Relaxed structures from a DFT study of SiI2OH adsorbed on Mo/Si-terminated tetragonal MoSi2(110)

They can include metastable forms and reference structures, such as a clean host or a free molecule. Learned potentials proposed many of the starting structures, and made any amorphous part.

A slab (HI2Mo28OSi57), relaxed in rev-vdW-DF2 with the first 42 atoms held:
89
Lattice="12.0174 0 0 -6.0044 10.4182 0 0 0 25" pbc="T T F"
Si 10.746 0.245 6
Mo 8.155 0.744 6
Si 5.564 1.243 6
Si 3.021 1.733 6
Mo 0.43 2.232 6
Si 9.857 2.732 6
Si 7.314 3.222 6
Mo 4.723 3.721 6
Si 2.132 4.22 6
Si -0.411 4.71 6
Mo -3.002 5.209 6
Si 6.424 5.708 6
Si 3.881 6.198 6
Mo 1.29 6.697 6
Si -1.301 7.197 6
Si -3.844 7.686 6
Mo 5.583 8.186 6
Si 2.992 8.685 6
Si 0.449 9.175 6
Mo -2.142 9.674 6
Si -4.733 10.173 6
Mo 0 0 8.274
Si 9.426 0.499 8.274
Si 6.884 0.989 8.274
Mo 4.293 1.488 8.274
Si 1.702 1.988 8.274
Si -0.841 2.477 8.274
Mo 8.585 2.977 8.274
Si 5.994 3.476 8.274
Si 3.451 3.966 8.274
Mo 0.86 4.465 8.274
Si -1.731 4.964 8.274
Si 7.744 5.454 8.274
Mo 5.153 5.953 8.274
Si 2.562 6.452 8.274
Si 0.019 6.942 8.274
Mo -2.572 7.441 8.274
Si 6.854 7.941 8.274
Si 4.312 8.431 8.274
Mo 1.721 8.93 8.274
Si -0.871 9.429 8.274
Si -3.413 9.919 8.274
Si 10.764 0.245 10.545
Mo 8.16 0.745 10.511
Si 5.543 1.253 10.54
Mo 0.432 2.234 10.519
Mo 4.712 3.718 10.511
Mo 9.012 5.183 10.549
Mo 1.292 6.714 10.531
Mo 5.588 8.189 10.508
Mo -2.141 9.689 10.537
Si 3.008 1.741 10.578
Si 9.87 2.726 10.565
Si 7.304 3.218 10.555
Si 2.128 4.225 10.567
Si -0.414 4.713 10.584
Si 6.426 5.71 10.571
Si 3.88 6.204 10.563
Si -1.303 7.189 10.577
Si -3.839 7.682 10.572
Si 3 8.684 10.575
Si 0.444 9.17 10.573
Si -4.723 10.171 10.573
Mo 0.011 0.005 12.713
Si 9.487 0.506 12.748
Si 6.84 0.955 12.68
Mo 0.863 4.466 12.722
Mo 5.149 5.958 12.714
Mo -2.576 7.43 12.728
Mo 4.331 1.509 12.773
Si 1.679 1.991 12.837
Mo 8.531 2.895 12.787
Si 5.982 3.534 12.783
Si 3.463 3.996 12.815
Si 2.536 6.44 12.841
Si 6.839 7.953 12.825
Si 4.362 8.428 12.809
Mo 1.745 8.971 12.771
Si -0.919 9.385 12.833
Si -0.808 2.477 12.864
Si -1.781 4.944 12.891
Si 7.767 5.448 12.871
Si 0.059 6.929 12.851
Si -3.37 9.919 12.864
Si 7.972 2.118 15.041
I 5.112 1.79 15.528
I 2.088 9.701 15.523
O 8.412 2.621 16.549
H 8.052 2.185 17.339

A slab (HI2Mo28OSi57), relaxed in rev-vdW-DF2 with the first 42 atoms held:
89
Lattice="12.0174 0 0 -6.0044 10.4182 0 0 0 25" pbc="T T F"
Si 10.746 0.245 6
Mo 8.155 0.744 6
Si 5.564 1.243 6
Si 3.021 1.733 6
Mo 0.43 2.232 6
Si 9.857 2.732 6
Si 7.314 3.222 6
Mo 4.723 3.721 6
Si 2.132 4.22 6
Si -0.411 4.71 6
Mo -3.002 5.209 6
Si 6.424 5.708 6
Si 3.881 6.198 6
Mo 1.29 6.697 6
Si -1.301 7.197 6
Si -3.844 7.686 6
Mo 5.583 8.186 6
Si 2.992 8.685 6
Si 0.449 9.175 6
Mo -2.142 9.674 6
Si -4.733 10.173 6
Mo 0 0 8.274
Si 9.426 0.499 8.274
Si 6.884 0.989 8.274
Mo 4.293 1.488 8.274
Si 1.702 1.988 8.274
Si -0.841 2.477 8.274
Mo 8.585 2.977 8.274
Si 5.994 3.476 8.274
Si 3.451 3.966 8.274
Mo 0.86 4.465 8.274
Si -1.731 4.964 8.274
Si 7.744 5.454 8.274
Mo 5.153 5.953 8.274
Si 2.562 6.452 8.274
Si 0.019 6.942 8.274
Mo -2.572 7.441 8.274
Si 6.854 7.941 8.274
Si 4.312 8.431 8.274
Mo 1.721 8.93 8.274
Si -0.871 9.429 8.274
Si -3.413 9.919 8.274
Mo 8.152 0.729 10.527
Mo 0.431 2.243 10.527
Mo 4.72 3.725 10.512
Mo -3.008 5.218 10.525
Mo 1.307 6.695 10.508
Si -1.303 7.197 10.544
Mo 5.585 8.183 10.527
Mo -2.152 9.67 10.524
Si 10.746 0.242 10.572
Si 5.56 1.251 10.565
Si 3.013 1.736 10.571
Si 9.851 2.725 10.562
Si 7.309 3.224 10.564
Si 2.139 4.218 10.571
Si -0.412 4.707 10.568
Si 6.428 5.708 10.581
Si 3.89 6.198 10.565
Si -3.855 7.689 10.567
Si 3.001 8.683 10.572
Si 0.449 9.176 10.567
Si -4.731 10.174 10.581
Mo 4.287 1.503 12.717
Mo 8.577 2.968 12.712
Mo 5.155 5.958 12.727
Si 0.042 6.936 12.693
Mo 6.01 10.415 12.727
Si 9.397 0.501 12.839
Si 6.898 1.022 12.811
Si 1.665 1.979 12.846
Si -0.838 2.434 12.813
Si 5.964 3.489 12.824
Si 3.467 3.98 12.832
Mo 0.823 4.49 12.771
Si -1.778 4.917 12.805
Si 2.57 6.449 12.807
Mo -2.489 7.426 12.779
Si 4.329 8.43 12.84
Mo 1.674 8.916 12.774
Si -0.901 9.49 12.8
Si 7.782 5.447 12.872
Si 6.852 7.939 12.86
Si -3.381 9.917 12.877
Si -1.586 7.241 15.059
I 0.06 4.917 15.53
I 0.812 8.791 15.527
O -2.263 7.376 16.556
H -1.721 7.276 17.356
